Relaxed crystal structures

Ni3Be8B (R3m), relaxed in r2SCAN:
{"group": "R3m", "cell": {"a": 4.093, "c": 19.57}, "sites": [["Ni", "3a", 0, 0, 0], ["Ni", "3a", 0, 0, 0.1284], ["Ni", "3a", 0, 0, 0.5097], ["Be", "3a", 0, 0, 0.6289], ["Be", "3a", 0, 0, 0.8155], ["Be", "9b", 0.1646, 0.8354, 0.3972], ["Be", "9b", 0.1692, 0.8308, 0.9012], ["B", "3a", 0, 0, 0.3167]]}

Ni2Be9B (R3m), relaxed in r2SCAN:
{"group": "R3m", "cell": {"a": 4.073, "c": 19.483}, "sites": [["Ni", "3a", 0, 0, 0], ["Be", "3a", 0, 0, 0.1263], ["Ni", "3a", 0, 0, 0.5013], ["Be", "3a", 0, 0, 0.624], ["Be", "3a", 0, 0, 0.8132], ["Be", "9b", 0.1645, 0.8355, 0.3933], ["Be", "9b", 0.1673, 0.8327, 0.8989], ["B", "3a", 0, 0, 0.3133]]}

NiBe4B (R3m), relaxed in r2SCAN:
{"group": "R3m", "cell": {"a": 4.05, "c": 9.525}, "sites": [["Ni", "3a", 0, 0, 0], ["Be", "3a", 0, 0, 0.2491], ["B", "3a", 0, 0, 0.6252], ["Be", "9b", 0.5006, 0.4994, 0.1242]]}

NiBe7B (R3m), relaxed in r2SCAN:
{"group": "R3m", "cell": {"a": 4.367, "c": 13.306}, "sites": [["B", "3a", 0, 0, 0], ["Ni", "3a", 0, 0, 0.7149], ["Be", "3a", 0, 0, 0.2761], ["Be", "9b", 0.501, 0.499, 0.2285], ["Be", "9b", 0.4989, 0.5011, 0.7689]]}

NiBe9 (R3m), relaxed in r2SCAN:
{"group": "R3m", "cell": {"a": 2.312, "c": 54.04}, "sites": [["Ni", "3a", 0, 0, 0], ["Be", "3a", 0, 0, 0.3675], ["Be", "3a", 0, 0, 0.7346], ["Be", "3a", 0, 0, 0.4343], ["Be", "3a", 0, 0, 0.8006], ["Be", "3a", 0, 0, 0.5003], ["Be", "3a", 0, 0, 0.8665], ["Be", "3a", 0, 0, 0.5662], ["Be", "3a", 0, 0, 0.9326], ["Be", "3a", 0, 0, 0.6327]]}

NiBe5 (F-43m), no spin, relaxed in r2SCAN:
{"group": "F-43m", "cell": {"a": 5.781}, "sites": [["Ni", "4a", 0, 0, 0], ["Be", "4c", 0.25, 0.25, 0.25], ["Be", "16e", 0.6253, 0.6253, 0.6253]]}

NiBe8B (R3m), relaxed in r2SCAN:
{"group": "R3m", "cell": {"a": 4.152, "c": 15.793}, "sites": [["B", "3a", 0, 0, 0], ["Ni", "3a", 0, 0, 0.3568], ["Be", "3a", 0, 0, 0.643], ["Be", "3a", 0, 0, 0.5008], ["Be", "9b", 0.4994, 0.5006, 0.4294], ["Be", "9b", 0.5002, 0.4998, 0.5692]]}

NiBe9 (R3m), no spin, relaxed in r2SCAN:
{"group": "R3m", "cell": {"a": 4.157, "c": 16.369}, "sites": [["Be", "3a", 0, 0, 0], ["Ni", "3a", 0, 0, 0.3561], ["Be", "3a", 0, 0, 0.6435], ["Be", "3a", 0, 0, 0.4987], ["Be", "9b", 0.4994, 0.5006, 0.4327], ["Be", "9b", 0.5012, 0.4988, 0.5664]]}

NiBe9 (R-3m), relaxed in r2SCAN:
{"group": "R-3m", "cell": {"a": 3.562, "c": 22.005}, "sites": [["Ni", "3a", 0, 0, 0], ["Be", "3b", 0, 0, 0.5], ["Be", "6c", 0, 0, 0.099], ["Be", "6c", 0, 0, 0.1969], ["Be", "6c", 0, 0, 0.2976], ["Be", "6c", 0, 0, 0.3966]]}

NiBe8B (R3m), relaxed in r2SCAN:
{"group": "R3m", "cell": {"a": 3.518, "c": 21.818}, "sites": [["Ni", "3a", 0, 0, 0], ["Be", "3a", 0, 0, 0.1014], ["B", "3a", 0, 0, 0.1968], ["Be", "3a", 0, 0, 0.2952], ["Be", "3a", 0, 0, 0.3987], ["Be", "3a", 0, 0, 0.5056], ["Be", "3a", 0, 0, 0.6125], ["Be", "3a", 0, 0, 0.7079], ["Be", "3a", 0, 0, 0.8033], ["Be", "3a", 0, 0, 0.9018]]}

LiNi2Be8B (R3m), relaxed in r2SCAN:
{"group": "R3m", "cell": {"a": 4.117, "c": 19.762}, "sites": [["Ni", "3a", 0, 0, 0], ["Li", "3a", 0, 0, 0.1278], ["Ni", "3a", 0, 0, 0.5061], ["Be", "3a", 0, 0, 0.6242], ["Be", "3a", 0, 0, 0.815], ["Be", "9b", 0.1644, 0.8356, 0.394], ["Be", "9b", 0.1671, 0.8329, 0.9011], ["B", "3a", 0, 0, 0.3146]]}

Ni2Be9Si (R3m), no spin, relaxed in r2SCAN:
{"group": "R3m", "cell": {"a": 4.142, "c": 20.219}, "sites": [["Ni", "3a", 0, 0, 0], ["Si", "3a", 0, 0, 0.1234], ["Ni", "3a", 0, 0, 0.4973], ["Be", "3a", 0, 0, 0.6235], ["Be", "3a", 0, 0, 0.8116], ["Be", "9b", 0.1667, 0.8333, 0.3927], ["Be", "9b", 0.165, 0.835, 0.8955], ["Be", "3a", 0, 0, 0.3109]]}

Ni2Be9B (R3m), relaxed in r2SCAN:
{"group": "R3m", "cell": {"a": 4.054, "c": 19.807}, "sites": [["Ni", "3a", 0, 0, 0], ["B", "3a", 0, 0, 0.1204], ["Ni", "3a", 0, 0, 0.496], ["Be", "3a", 0, 0, 0.6227], ["Be", "3a", 0, 0, 0.8102], ["Be", "9b", 0.1663, 0.8337, 0.3938], ["Be", "9b", 0.1661, 0.8339, 0.8926], ["Be", "3a", 0, 0, 0.31]]}
